Relaxed structures from a DFT study of Be on Ga's site at the I1 stacking fault on (0001) in GaN (P63mc)

They can include metastable forms and reference structures, such as a clean host or a free molecule. Learned potentials proposed many of the starting structures, and made any amorphous part.

A guest at one site (BeGa107N108, charge -1), relaxed in r2SCAN:
216
Lattice="9.551 -5.5143 0 0 11.0286 0 -1.5918 0.9191 23.3344" pbc="T T T"
Ga 4.775 -2.758 0
Ga 7.958 -2.757 -0.002
Ga 3.183 -0.001 -0.002
Ga 6.367 0 0
Ga 9.55 0 -0.002
Ga 4.775 2.757 -0.002
Ga 7.959 2.757 0
Ga 3.184 5.514 -0.002
Ga 6.367 5.514 0
Ga 1.591 8.271 0
Ga 0 11.028 -0.002
N 7.958 -2.757 1.948
N 3.183 -0.001 1.949
N 1.591 2.757 1.947
N 4.776 2.757 1.949
N -0.001 5.514 1.948
N 3.184 5.514 1.949
N 0 11.027 1.949
N 4.775 -2.758 1.951
N 6.367 0 1.952
N 7.959 2.757 1.951
N 6.367 5.514 1.952
N 1.591 8.271 1.952
Ga 6.368 -3.676 2.599
Ga 1.591 -0.919 2.6
Ga 4.774 -0.919 2.6
Ga 7.96 -0.92 2.6
Ga -0.001 1.838 2.595
Ga 3.183 1.838 2.595
Ga 6.366 1.838 2.6
Ga 1.591 4.595 2.595
Ga 4.774 4.594 2.6
Ga 7.96 4.595 2.6
Ga -0.001 7.351 2.599
Ga 3.183 7.351 2.6
N 6.369 -3.675 4.548
N 1.591 -0.917 4.548
N 4.773 -0.919 4.548
N 7.961 -0.92 4.548
N -0.001 1.838 4.539
N 3.183 1.838 4.539
N 6.365 1.839 4.548
N 1.591 4.595 4.539
N 4.773 4.594 4.548
N 7.961 4.596 4.548
N -0.001 7.35 4.548
N 3.183 7.35 4.548
Ga 4.775 -2.758 5.198
Ga 7.965 -2.76 5.203
Ga 0.001 0.006 5.203
Ga 3.182 0.006 5.203
Ga 6.368 -0.001 5.196
Ga 1.591 2.757 5.192
Ga 4.769 2.754 5.203
Ga 7.959 2.757 5.198
Ga 0.005 5.51 5.203
Ga 3.178 5.51 5.203
Ga 6.366 5.514 5.196
Ga 1.591 8.272 5.196
N 4.775 -2.758 7.145
N 7.969 -2.76 7.147
N 0.002 0.01 7.147
N 3.181 0.01 7.147
N 6.366 0 7.141
N 1.591 2.757 7.119
N 4.765 2.754 7.147
N 7.959 2.757 7.145
N 0.007 5.506 7.147
N 3.175 5.506 7.147
N 6.368 5.514 7.141
N 1.591 8.27 7.141
Ga 6.375 -3.674 7.79
Ga 1.591 -0.917 7.79
Ga 4.769 -0.914 7.79
Ga 7.961 -0.92 7.79
Ga 6.359 1.841 7.79
Ga 0.027 1.854 7.837
Ga 3.156 1.854 7.837
Ga 1.591 4.563 7.837
Ga 4.773 4.594 7.79
Ga 7.965 4.6 7.79
Ga 0.001 7.344 7.79
Ga 3.182 7.344 7.79
N 6.383 -3.669 9.737
N 4.761 -0.909 9.737
N 7.955 -0.917 9.734
N 6.351 1.845 9.737
N 4.779 4.597 9.734
N 7.973 4.605 9.737
N 0.001 7.334 9.737
N 3.181 7.334 9.737
N 1.591 10.105 9.734
N 0.098 1.894 9.77
N 3.085 1.894 9.77
N 1.591 4.482 9.77
Ga 4.775 -2.758 10.365
Ga 8.017 -2.765 10.361
Ga 6.365 0.001 10.366
Ga 0.022 0.054 10.361
Ga 3.16 0.054 10.361
Ga 4.717 2.75 10.361
Be 1.591 2.757 10.37
Ga 7.959 2.757 10.365
Ga 0.035 5.467 10.361
Ga 3.148 5.467 10.361
Ga 6.369 5.515 10.366
Ga 1.591 8.269 10.366
N 1.591 2.757 12.205
N 4.775 -2.758 12.322
N 7.96 -2.758 12.322
N 0 0.001 12.322
N 3.183 0.001 12.322
N 6.367 -0.001 12.323
N 4.774 2.756 12.322
N 7.959 2.757 12.322
N 0.001 5.513 12.322
N 3.182 5.513 12.322
N 6.367 5.514 12.323
N 1.591 8.271 12.323
Ga 1.591 0.961 12.913
Ga 0.036 3.655 12.913
Ga 3.147 3.655 12.912
Ga 7.962 -4.594 12.952
Ga 3.182 -1.832 12.951
Ga 6.374 -1.841 12.951
Ga 4.772 0.92 12.952
Ga 7.964 0.914 12.951
Ga 6.36 3.673 12.951
Ga 1.591 6.43 12.952
Ga 4.77 6.428 12.951
Ga 0.001 9.197 12.951
N 3.183 -1.838 14.912
N 6.367 -1.839 14.912
N 1.591 0.924 14.895
N 4.776 0.918 14.913
N 7.959 0.918 14.912
N 0.005 3.673 14.895
N 3.178 3.673 14.895
N 6.366 3.676 14.912
N 1.591 6.434 14.913
N 4.775 6.433 14.912
N 7.958 6.432 14.913
N 0 9.19 14.912
Ga 4.775 -2.758 15.543
Ga 7.965 -2.755 15.535
Ga 0.005 0.004 15.535
Ga 3.178 0.004 15.535
Ga 6.367 0 15.543
Ga 1.591 2.757 15.537
Ga 4.769 2.759 15.535
Ga 7.959 2.757 15.543
Ga 0.001 5.507 15.535
Ga 3.182 5.507 15.535
Ga 6.367 5.514 15.543
Ga 1.591 8.271 15.543
N 4.775 -2.758 17.503
N 7.96 -2.757 17.499
N 0.001 0 17.499
N 3.182 0 17.499
N 6.367 0 17.503
N 1.591 2.757 17.501
N 4.774 2.758 17.499
N 7.959 2.757 17.503
N 0 5.512 17.499
N 3.183 5.512 17.499
N 6.367 5.514 17.503
N 1.591 8.271 17.503
Ga 7.96 -4.595 18.134
Ga 3.183 -1.837 18.136
Ga 6.368 -1.839 18.136
Ga 1.591 0.919 18.136
Ga 4.774 0.919 18.134
Ga 7.96 0.918 18.136
Ga 0 3.675 18.136
Ga 3.183 3.675 18.136
Ga 6.366 3.675 18.136
Ga 1.591 6.431 18.134
Ga 4.774 6.432 18.136
Ga 0 9.191 18.136
N 7.959 -4.596 20.094
N 3.183 -1.838 20.095
N 6.367 -1.839 20.095
N 1.592 0.918 20.095
N 4.775 0.919 20.093
N 7.959 0.919 20.095
N 0 3.676 20.095
N 3.183 3.676 20.095
N 6.367 3.675 20.095
N 1.592 6.433 20.094
N 4.775 6.433 20.094
N -0.001 9.19 20.094
Ga 4.775 -2.758 20.734
Ga 7.959 -2.758 20.734
Ga 0 0 20.734
Ga 3.183 0 20.735
Ga 6.367 0 20.733
Ga 1.592 2.757 20.734
Ga 4.775 2.756 20.735
Ga 7.959 2.757 20.734
Ga 0 5.514 20.734
Ga 3.183 5.514 20.734
Ga 6.367 5.514 20.734
Ga 1.591 8.271 20.734
N 7.958 -2.758 22.688
N 0 -0.001 22.689
N 3.184 -0.001 22.689
N 6.366 0 22.688
N 1.592 2.756 22.688
N 4.775 2.756 22.689
N 7.959 2.757 22.689
N 0 5.514 22.688
N 3.184 5.514 22.689
N 6.367 5.514 22.689
N 1.591 8.271 22.689
N 4.775 8.271 22.689
Ga 0 3.676 23.331

A guest at one site (BeGa107N108, charge -1), relaxed in r2SCAN:
216
Lattice="9.551 -5.5143 0 0 11.0286 0 -1.5918 0.9191 23.3344" pbc="T T T"
N 4.775 -2.757 1.947
N 7.959 -2.757 1.946
N 0 0 1.946
N 3.184 0 1.946
N 6.367 0 1.947
N 1.592 2.757 1.946
N 4.776 2.757 1.947
N 7.959 2.757 1.946
N 0 5.514 1.947
N 3.184 5.514 1.946
N 6.367 5.514 1.947
N 1.592 8.271 1.947
Ga 6.367 -3.676 2.591
Ga 1.592 -0.919 2.59
Ga 4.776 -0.919 2.59
Ga 7.959 -0.919 2.591
Ga 0 1.838 2.59
Ga 3.184 1.838 2.59
Ga 6.368 1.838 2.591
Ga 1.592 4.595 2.59
Ga 4.776 4.595 2.591
Ga 7.96 4.595 2.59
Ga 0 7.352 2.591
Ga 3.184 7.352 2.591
N 6.367 -3.676 4.543
N 1.592 -0.919 4.541
N 4.775 -0.919 4.541
N 7.959 -0.919 4.543
N 0 1.838 4.54
N 3.184 1.838 4.541
N 6.368 1.838 4.543
N 1.592 4.595 4.541
N 4.776 4.595 4.543
N 7.96 4.595 4.541
N 0 7.352 4.543
N 3.184 7.352 4.543
Ga 4.775 -2.756 5.191
Ga 7.96 -2.758 5.19
Ga 0.001 0 5.19
Ga 3.183 0 5.19
Ga 6.366 0 5.191
Ga 1.592 2.756 5.19
Ga 4.775 2.757 5.19
Ga 7.96 2.758 5.191
Ga 0.001 5.513 5.191
Ga 3.183 5.513 5.191
Ga 6.369 5.514 5.191
Ga 1.592 8.272 5.19
N 4.774 -2.754 7.14
N 7.96 -2.758 7.138
N 0.002 0.001 7.136
N 3.182 0.001 7.136
N 6.364 0 7.14
N 1.592 2.754 7.136
N 4.775 2.757 7.138
N 7.961 2.76 7.14
N 0.002 5.511 7.14
N 3.182 5.511 7.14
N 6.371 5.514 7.14
N 1.592 8.272 7.138
Ga 6.367 -3.675 7.787
Ga 1.592 -0.916 7.795
Ga 4.767 -0.914 7.798
Ga 7.957 -0.919 7.787
Ga 0.003 1.837 7.795
Ga 3.181 1.837 7.795
Ga 6.369 1.84 7.787
Ga 1.592 4.586 7.798
Ga 4.778 4.595 7.787
Ga 7.968 4.6 7.798
Ga 0.001 7.35 7.787
Ga 3.183 7.35 7.787
N 6.363 -3.672 9.733
N 1.592 -0.92 9.734
N 4.76 -0.91 9.745
N 7.954 -0.917 9.733
N -0.001 1.838 9.734
N 3.185 1.838 9.734
N 6.372 1.842 9.733
N 1.592 4.577 9.745
N 4.782 4.597 9.733
N 7.975 4.604 9.745
N 0.001 7.346 9.733
N 3.183 7.346 9.733
Ga 4.769 -2.752 10.381
Ga 7.96 -2.758 10.377
Ga 0.025 0.014 10.432
Ga 3.159 0.014 10.432
Ga 6.359 0.003 10.381
Ga 1.592 2.729 10.432
Ga 4.775 2.756 10.377
Ga 7.966 2.763 10.381
Ga 0.002 5.505 10.381
Ga 3.182 5.505 10.381
Ga 6.376 5.517 10.381
Ga 1.592 8.272 10.377
N 7.955 -2.755 12.322
N 4.76 -2.748 12.329
N 6.351 0.008 12.329
N 4.78 2.76 12.323
N 7.975 2.767 12.329
N 0.001 5.496 12.329
N 3.183 5.496 12.329
N 6.384 5.523 12.329
N 1.592 8.266 12.322
N 0.097 0.056 12.367
N 3.087 0.056 12.367
N 1.592 2.645 12.367
Ga 8.017 -4.599 12.958
Ga 3.158 -1.787 12.958
Ga 6.364 -1.837 12.96
Be 1.592 0.919 12.969
Ga 4.718 0.915 12.958
Ga 7.959 0.919 12.962
Ga 0.032 3.628 12.958
Ga 3.152 3.628 12.958
Ga 6.371 3.678 12.96
Ga 1.592 6.43 12.96
Ga 4.776 6.433 12.962
Ga 0.026 9.242 12.958
N 1.592 0.919 14.802
N 7.96 -4.594 14.916
N 6.366 -1.837 14.916
N 4.775 0.921 14.916
N 7.959 0.919 14.917
N -0.001 3.674 14.916
N 3.185 3.674 14.916
N 6.369 3.677 14.916
N 1.592 6.431 14.916
N 4.776 6.433 14.917
N 0.002 9.19 14.916
N 3.182 9.19 14.916
Ga 4.77 -2.753 15.542
Ga 7.961 -2.758 15.542
Ga 0.037 0.021 15.502
Ga 3.148 0.021 15.502
Ga 6.361 0.003 15.542
Ga 1.592 2.715 15.502
Ga 4.774 2.756 15.542
Ga 7.965 2.761 15.542
Ga 0.001 5.507 15.542
Ga 3.183 5.507 15.542
Ga 6.374 5.517 15.542
Ga 1.592 8.273 15.542
N 4.775 -2.757 17.504
N 7.958 -2.757 17.503
N 0.005 0.003 17.486
N 3.179 0.003 17.486
N 6.367 0 17.504
N 1.592 2.751 17.486
N 4.777 2.758 17.503
N 7.96 2.757 17.504
N 0 5.514 17.504
N 3.184 5.514 17.504
N 6.368 5.514 17.504
N 1.592 8.27 17.503
Ga 7.966 -4.598 18.126
Ga 3.183 -1.831 18.126
Ga 6.368 -1.838 18.134
Ga 1.592 0.919 18.127
Ga 4.769 0.916 18.126
Ga 7.959 0.919 18.134
Ga 0.006 3.671 18.126
Ga 3.178 3.671 18.126
Ga 6.367 3.676 18.134
Ga 1.592 6.433 18.134
Ga 4.776 6.433 18.134
Ga 0.001 9.197 18.126
N 7.961 -4.596 20.09
N 3.184 -1.837 20.09
N 6.368 -1.838 20.095
N 1.592 0.919 20.092
N 4.774 0.918 20.09
N 7.959 0.919 20.095
N 0.001 3.675 20.09
N 3.183 3.675 20.09
N 6.367 3.676 20.095
N 1.592 6.433 20.095
N 4.776 6.433 20.095
N 0 9.192 20.09
Ga 4.774 -2.757 20.728
Ga 7.961 -2.758 20.726
Ga 0.001 0 20.727
Ga 3.183 0 20.727
Ga 6.366 0 20.728
Ga 1.592 2.756 20.727
Ga 4.774 2.756 20.726
Ga 7.961 2.758 20.728
Ga 0 5.513 20.728
Ga 3.184 5.513 20.728
Ga 6.369 5.515 20.728
Ga 1.592 8.273 20.726
N 4.775 -2.757 22.686
N 7.959 -2.757 22.685
N 0 0 22.686
N 3.184 0 22.686
N 6.367 0 22.686
N 1.592 2.757 22.686
N 4.775 2.757 22.685
N 7.96 2.757 22.686
N 0 5.514 22.686
N 3.184 5.514 22.686
N 6.368 5.514 22.686
N 1.592 8.272 22.685
Ga 3.184 -1.838 23.326
Ga 6.367 -1.838 23.325
Ga -1.591 0.919 23.325
Ga 1.592 0.919 23.326
Ga 4.775 0.919 23.326
Ga 0 3.676 23.325
Ga 3.184 3.676 23.326
Ga 6.367 3.676 23.325
Ga -1.592 6.433 23.326
Ga 1.592 6.433 23.325
Ga 4.776 6.433 23.326
Ga 0 9.19 23.326

A guest at one site (BeGa107N108, charge -1), relaxed in r2SCAN:
216
Lattice="9.551 -5.5143 0 0 11.0286 0 -1.5918 0.9191 23.3344" pbc="T T T"
Ga 4.776 -2.756 0.006
Ga 7.96 -2.758 0.006
Ga 0.001 0 0.007
Ga 3.184 0 0.002
Ga 6.367 0 0.007
Ga 1.592 2.757 0.002
Ga 4.776 2.757 0.002
Ga 7.958 2.756 0.006
Ga 0.001 5.514 0.006
Ga 3.184 5.513 0.007
Ga 6.366 5.514 0.006
Ga 1.592 8.273 0.006
N 3.184 0 1.946
N 1.592 2.757 1.946
N 4.775 2.757 1.946
N 4.776 -2.755 1.955
N 7.961 -2.758 1.955
N 0.002 0.001 1.956
N 6.366 0.001 1.956
N 7.957 2.756 1.955
N 0.002 5.513 1.955
N 3.184 5.512 1.956
N 6.365 5.513 1.955
N 1.592 8.274 1.955
Ga 6.367 -3.676 2.604
Ga 1.597 -0.915 2.61
Ga 4.77 -0.915 2.61
Ga 7.959 -0.919 2.602
Ga 0.007 1.841 2.61
Ga 3.184 1.838 2.6
Ga 6.361 1.841 2.61
Ga 1.593 4.588 2.61
Ga 4.775 4.588 2.61
Ga 7.96 4.596 2.602
Ga 0 7.352 2.604
Ga 3.184 7.352 2.602
N 7.961 -0.92 4.548
N 3.184 1.838 4.527
N 7.958 4.595 4.548
N 3.184 7.354 4.548
N 6.367 -3.676 4.552
N 1.6 -0.911 4.554
N 4.768 -0.911 4.554
N 0.011 1.841 4.554
N 6.357 1.841 4.554
N 1.595 4.585 4.554
N 4.773 4.585 4.554
N 0 7.352 4.552
Ga 7.967 -2.76 5.197
Ga 4.774 -2.749 5.197
Ga 0.001 0.001 5.195
Ga 3.184 0.031 5.245
Ga 6.366 0.001 5.195
Ga 1.619 2.742 5.245
Ga 4.749 2.742 5.245
Ga 7.951 2.754 5.197
Ga 0.007 5.509 5.197
Ga 3.184 5.513 5.195
Ga 6.361 5.509 5.197
Ga 1.593 8.28 5.197
N 7.976 -2.765 7.144
N 4.774 -2.739 7.144
N 6.373 -0.003 7.139
N 7.943 2.749 7.144
N 0.015 5.504 7.144
N 3.184 5.52 7.139
N 6.352 5.504 7.144
N 1.593 8.29 7.144
N -0.005 11.026 7.138
N 3.184 0.112 7.178
N 1.689 2.701 7.179
N 4.679 2.701 7.179
Ga 6.367 -3.676 7.773
Ga 1.624 -0.871 7.769
Ga 4.743 -0.871 7.769
Ga 7.962 -0.921 7.774
Ga 0.057 1.842 7.769
Be 3.184 1.838 7.78
Ga 6.31 1.842 7.769
Ga 1.617 4.544 7.769
Ga 4.75 4.544 7.769
Ga 7.956 4.594 7.774
Ga 0 7.352 7.773
Ga 3.184 7.356 7.774
N 3.184 1.838 9.612
N 6.367 -3.676 9.729
N 1.591 -0.917 9.727
N 4.777 -0.917 9.727
N 7.961 -0.92 9.73
N 0.001 1.836 9.727
N 6.366 1.836 9.727
N 1.594 4.595 9.727
N 4.773 4.595 9.727
N 7.957 4.594 9.73
N 0 7.352 9.729
N 3.184 7.355 9.73
Ga 3.184 0.042 10.311
Ga 1.628 2.736 10.312
Ga 4.739 2.736 10.311
Ga 7.966 -2.761 10.353
Ga 4.775 -2.749 10.353
Ga 0.001 0.001 10.354
Ga 6.366 0.001 10.354
Ga 7.952 2.753 10.353
Ga 0.007 5.51 10.353
Ga 3.184 5.513 10.354
Ga 6.361 5.51 10.353
Ga 1.592 8.279 10.353
N 4.776 -2.756 12.317
N 7.96 -2.758 12.317
N 3.184 0.006 12.298
N 6.369 -0.001 12.318
N 1.597 2.754 12.298
N 4.77 2.754 12.298
N 7.958 2.756 12.317
N 0.002 5.514 12.317
N 3.184 5.516 12.318
N 6.366 5.514 12.317
N 1.591 8.273 12.317
N -0.001 11.028 12.318
Ga 3.184 -1.828 12.94
Ga 1.596 0.921 12.941
Ga 4.772 0.921 12.941
Ga 0.009 3.671 12.94
Ga 3.184 3.672 12.941
Ga 6.359 3.671 12.94
Ga 6.369 -1.838 12.951
Ga 7.96 0.918 12.951
Ga 1.593 6.435 12.951
Ga 4.774 6.435 12.951
Ga 7.959 6.432 12.951
Ga -0.002 9.191 12.951
N 7.959 -4.596 14.911
N 3.184 -1.836 14.905
N 6.368 -1.838 14.911
N 1.592 0.919 14.906
N 4.775 0.919 14.906
N 7.96 0.919 14.911
N 0.002 3.675 14.905
N 3.184 3.676 14.906
N 6.366 3.675 14.905
N 1.592 6.434 14.911
N 4.775 6.434 14.911
N -0.001 9.19 14.911
Ga 4.774 -2.756 15.543
Ga 7.961 -2.757 15.543
Ga 0.001 0.001 15.543
Ga 3.184 0.001 15.542
Ga 6.366 0.001 15.543
Ga 1.593 2.757 15.542
Ga 4.775 2.757 15.542
Ga 7.958 2.757 15.543
Ga 0.001 5.513 15.543
Ga 3.184 5.513 15.543
Ga 6.367 5.513 15.543
Ga 1.593 8.273 15.543
N 4.775 -2.757 17.502
N 7.959 -2.757 17.502
N 0 0 17.502
N 3.184 0 17.501
N 6.367 0 17.502
N 1.592 2.757 17.501
N 4.776 2.757 17.501
N 7.959 2.757 17.502
N 0 5.514 17.502
N 3.184 5.514 17.502
N 6.367 5.514 17.502
N 1.592 8.272 17.502
Ga 7.959 -4.596 18.141
Ga 3.184 -1.838 18.142
Ga 6.367 -1.838 18.141
Ga 1.592 0.919 18.141
Ga 4.776 0.919 18.141
Ga 7.959 0.919 18.141
Ga 0 3.676 18.141
Ga 3.184 3.676 18.141
Ga 6.367 3.676 18.142
Ga 1.592 6.434 18.141
Ga 4.776 6.433 18.141
Ga 0 9.19 18.141
N 7.959 -4.596 20.095
N 3.184 -1.838 20.097
N 6.367 -1.838 20.096
N 1.592 0.919 20.095
N 4.776 0.919 20.096
N 7.959 0.919 20.096
N 0 3.676 20.095
N 3.184 3.676 20.095
N 6.368 3.676 20.097
N 1.592 6.434 20.095
N 4.776 6.434 20.096
N 0 9.19 20.096
Ga 4.776 -2.757 20.741
Ga 7.959 -2.758 20.739
Ga 0 0 20.739
Ga 3.184 0 20.74
Ga 6.367 0 20.741
Ga 1.592 2.757 20.738
Ga 4.776 2.757 20.74
Ga 7.959 2.757 20.741
Ga 0 5.515 20.739
Ga 3.184 5.515 20.739
Ga 6.367 5.514 20.741
Ga 1.592 8.271 20.741
N 4.776 -2.757 22.693
N 7.959 -2.758 22.69
N -0.001 0 22.69
N 3.185 0 22.69
N 6.368 0 22.693
N 1.592 2.757 22.688
N 4.776 2.756 22.69
N 7.959 2.757 22.693
N 0 5.515 22.69
N 3.183 5.515 22.69
N 6.367 5.514 22.693
N 1.592 8.272 22.693

A guest at one site (BeGa107N108, charge -1), relaxed in r2SCAN:
216
Lattice="9.551 -5.5143 0 0 11.0286 0 -1.5918 0.9191 23.3344" pbc="T T T"
N 4.776 -2.757 1.945
N 7.96 -2.758 1.945
N 0.001 0 1.944
N 3.184 0 1.945
N 6.367 0 1.944
N 1.592 2.757 1.944
N 4.776 2.757 1.945
N 7.959 2.756 1.945
N 0.001 5.514 1.945
N 3.184 5.514 1.944
N 6.368 5.514 1.945
N 1.592 8.271 1.945
Ga 6.368 -3.677 2.584
Ga 1.592 -0.919 2.584
Ga 4.776 -0.919 2.584
Ga 7.959 -0.919 2.583
Ga 0.001 1.838 2.584
Ga 3.184 1.838 2.584
Ga 6.368 1.838 2.584
Ga 1.593 4.595 2.584
Ga 4.776 4.595 2.584
Ga 7.96 4.595 2.584
Ga 0 7.352 2.584
Ga 3.184 7.352 2.584
N 6.367 -3.677 4.539
N 1.592 -0.92 4.539
N 4.776 -0.92 4.54
N 7.959 -0.919 4.539
N 0 1.838 4.539
N 3.184 1.838 4.539
N 6.368 1.838 4.54
N 1.592 4.595 4.539
N 4.776 4.595 4.539
N 7.959 4.595 4.539
N 0 7.352 4.539
N 3.184 7.352 4.539
Ga 4.776 -2.758 5.184
Ga 7.959 -2.757 5.182
Ga 0 -0.001 5.183
Ga 3.184 -0.001 5.183
Ga 6.368 0 5.184
Ga 1.592 2.757 5.182
Ga 4.776 2.757 5.183
Ga 7.96 2.757 5.184
Ga 0 5.514 5.182
Ga 3.184 5.514 5.183
Ga 6.368 5.514 5.184
Ga 1.592 8.271 5.184
N 4.776 -2.758 7.137
N 7.959 -2.757 7.134
N 0.001 -0.001 7.134
N 3.184 -0.001 7.134
N 6.367 0 7.137
N 1.592 2.757 7.133
N 4.776 2.757 7.134
N 7.96 2.757 7.137
N 0 5.514 7.134
N 3.185 5.514 7.134
N 6.368 5.514 7.136
N 1.592 8.27 7.136
Ga 6.369 -3.676 7.785
Ga 1.592 -0.919 7.783
Ga 4.774 -0.919 7.785
Ga 7.96 -0.92 7.783
Ga 0 1.838 7.781
Ga 3.184 1.838 7.781
Ga 6.367 1.839 7.785
Ga 1.592 4.595 7.781
Ga 4.776 4.595 7.783
Ga 7.961 4.595 7.785
Ga 0 7.351 7.785
Ga 3.184 7.351 7.785
N 6.37 -3.674 9.734
N 1.592 -0.92 9.731
N 4.773 -0.918 9.734
N 7.959 -0.919 9.731
N 0 1.838 9.727
N 3.185 1.838 9.727
N 6.365 1.84 9.734
N 1.592 4.595 9.727
N 4.776 4.595 9.731
N 7.963 4.596 9.734
N 0 7.349 9.734
N 3.185 7.349 9.734
Ga 4.776 -2.758 10.381
Ga 7.966 -2.756 10.386
Ga 0.005 0.004 10.386
Ga 3.179 0.004 10.386
Ga 6.367 0 10.379
Ga 1.592 2.757 10.378
Ga 4.77 2.759 10.386
Ga 7.96 2.757 10.381
Ga 0.002 5.508 10.386
Ga 3.183 5.508 10.386
Ga 6.368 5.514 10.379
Ga 1.592 8.27 10.379
N 4.776 -2.757 12.33
N 7.97 -2.755 12.333
N 0.008 0.008 12.333
N 3.177 0.008 12.333
N 6.37 -0.001 12.326
N 1.592 2.757 12.306
N 4.765 2.759 12.333
N 7.96 2.757 12.33
N 0.004 5.504 12.333
N 3.181 5.504 12.333
N 6.366 5.513 12.326
N 1.592 8.273 12.326
Ga 7.961 -4.595 12.976
Ga 3.183 -1.83 12.978
Ga 6.376 -1.842 12.978
Ga 4.775 0.919 12.976
Ga 7.966 0.913 12.978
Ga 1.592 0.95 13.025
Ga 0.028 3.66 13.025
Ga 3.157 3.66 13.025
Ga 6.36 3.673 12.978
Ga 1.592 6.432 12.976
Ga 4.769 6.428 12.978
Ga 0.002 9.199 12.978
N 3.183 -1.82 14.925
N 6.384 -1.846 14.925
N 4.781 0.916 14.92
N 7.975 0.909 14.925
N 6.351 3.668 14.925
N 1.592 6.439 14.92
N 4.761 6.423 14.925
N 7.954 6.43 14.92
N 0.002 9.209 14.925
N 1.592 1.031 14.959
N 0.097 3.62 14.959
N 3.087 3.62 14.959
Ga 8.017 -2.753 15.55
Ga 0.033 0.048 15.55
Ga 3.152 0.047 15.55
Ga 4.719 2.761 15.55
Ga 0.026 5.462 15.55
Ga 3.159 5.462 15.55
Ga 4.776 -2.757 15.554
Ga 6.371 -0.002 15.554
Be 1.593 2.757 15.561
Ga 7.96 2.757 15.554
Ga 6.365 5.513 15.554
Ga 1.592 8.275 15.554
N 1.592 2.757 17.394
N 4.776 -2.757 17.509
N 7.961 -2.759 17.508
N 0 0.001 17.508
N 3.185 0.001 17.508
N 6.37 -0.001 17.509
N 4.775 2.755 17.508
N 7.96 2.757 17.509
N 0.002 5.514 17.508
N 3.182 5.514 17.508
N 6.366 5.513 17.509
N 1.592 8.273 17.509
Ga 7.961 -4.595 18.134
Ga 3.183 -1.831 18.135
Ga 6.375 -1.841 18.135
Ga 4.774 0.92 18.134
Ga 7.966 0.914 18.135
Ga 1.592 0.961 18.095
Ga 0.037 3.655 18.095
Ga 3.148 3.655 18.095
Ga 6.361 3.673 18.135
Ga 1.592 6.431 18.134
Ga 4.77 6.429 18.135
Ga 0.001 9.198 18.135
N 3.184 -1.838 20.096
N 6.368 -1.839 20.096
N 1.592 0.924 20.078
N 4.777 0.918 20.096
N 7.96 0.918 20.096
N 0.005 3.673 20.078
N 3.179 3.673 20.078
N 6.367 3.676 20.096
N 1.592 6.434 20.096
N 4.775 6.433 20.096
N 7.959 6.432 20.096
N 0 9.191 20.096
Ga 4.776 -2.757 20.727
Ga 7.966 -2.755 20.718
Ga 0.006 0.004 20.718
Ga 3.179 0.004 20.718
Ga 6.368 0 20.727
Ga 1.592 2.757 20.72
Ga 4.769 2.759 20.718
Ga 7.96 2.757 20.727
Ga 0.002 5.507 20.718
Ga 3.183 5.507 20.718
Ga 6.368 5.514 20.727
Ga 1.592 8.271 20.727
N 4.776 -2.757 22.687
N 7.961 -2.757 22.683
N 0.002 0 22.683
N 3.183 0 22.683
N 6.368 0 22.687
N 1.592 2.757 22.685
N 4.775 2.758 22.683
N 7.96 2.757 22.687
N 0 5.513 22.683
N 3.184 5.512 22.683
N 6.368 5.514 22.687
N 1.592 8.271 22.687
Ga 3.184 -1.837 23.32
Ga 6.369 -1.839 23.32
Ga -1.59 0.919 23.319
Ga 1.592 0.919 23.32
Ga 4.775 0.919 23.319
Ga 0.001 3.675 23.32
Ga 3.183 3.675 23.32
Ga 6.366 3.675 23.32
Ga -1.59 6.432 23.32
Ga 1.592 6.432 23.319
Ga 4.775 6.432 23.32
Ga 0.001 9.192 23.32
